Relaxed point defects in Ca3Mn2Ir2O12 (P1)

Each is one defect in a periodic cell, named by the atoms that it adds and removes. Nearby atoms may have rearranged, and its site needn't be the most stable one. Unless it was free, the lattice is the bulk crystal's, which may come from another functional.

One O vacancy (Ca12Ir8Mn8O47, net moment 10 μB), relaxed in r2SCAN:
75
Lattice="-10.5071 -0.0314 -0.0049 -5.1683 -5.3541 -7.5079 -5.1804 -5.3876 7.5161" pbc="T T T"
Ir -12.986 -5.714 -5.711
Ir -7.715 -5.691 -5.696
O -14.572 -4.571 -5.374
O -9.308 -4.548 -5.354
Ca -13.096 -3.247 -3.851
Ca -7.796 -3.241 -3.86
Ca -15.563 -5.917 -3.772
Ca -10.313 -5.871 -3.761
O -5.555 -2.941 -3.762
O -12.597 -5.54 -3.735
O -7.319 -5.511 -3.746
O -10.82 -2.979 -3.748
O -14.107 -7.302 -2.326
O -8.817 -7.143 -2.267
O -3.579 -1.843 -2.27
O -14.463 -4.557 -2.191
O -9.294 -4.567 -2.09
Mn -13.062 -5.847 -1.86
Ir -15.607 -8.378 -1.815
Ir -10.337 -8.305 -1.829
Mn -7.698 -5.665 -1.844
Ir -5.128 -2.968 -1.817
Ir -10.254 -2.879 -1.787
O -16.59 -6.699 -1.654
O -11.389 -6.624 -1.659
O -11.374 -1.274 -1.647
O -6.17 -1.32 -1.646
O -17.141 -9.511 -1.487
O -11.878 -9.43 -1.531
O -6.661 -4.109 -1.525
O -13.356 -5.706 -0.061
O -8.288 -0.577 -0.057
Ca -10.349 -10.684 0.026
O -15.109 -8.424 0.019
O -9.866 -8.342 0.034
O -8.087 -5.857 -0.029
Ca -15.664 -5.425 0.023
O -10.35 -3.268 -0.013
O -4.662 -3.036 0.028
O -2.971 -0.498 -0.035
Ca -5.217 -0.041 0.01
Ca -10.314 -5.602 0.065
O -17.104 -9.47 1.523
O -11.841 -9.438 1.541
O -6.675 -4.057 1.546
O -11.991 -4.079 1.633
O -11.404 -1.376 1.633
O -6.173 -1.369 1.62
O -16.581 -6.756 1.66
O -11.364 -6.757 1.685
Mn -15.6 -8.37 1.833
Mn -10.346 -8.344 1.827
Ir -13.003 -5.695 1.834
Ir -7.715 -5.693 1.824
Mn -5.168 -2.967 1.815
Mn -10.462 -3.018 1.883
O -9.348 -4.586 2.149
O -14.089 -7.247 2.199
O -14.602 -4.574 2.178
O -8.935 -1.922 2.221
O -8.851 -7.228 2.252
O -3.665 -1.859 2.271
Ca -15.59 -5.93 3.735
Ca -7.837 -3.287 3.71
O -5.602 -2.891 3.74
Ca -10.308 -5.954 3.76
O -12.576 -5.561 3.77
O -7.342 -5.549 3.765
Ca -13.146 -3.279 3.769
O -10.896 -2.952 3.75
O -14.037 -7.163 5.027
O -14.571 -4.582 5.339
O -9.321 -4.631 5.36
Mn -12.964 -5.697 5.686
Mn -7.711 -5.709 5.69
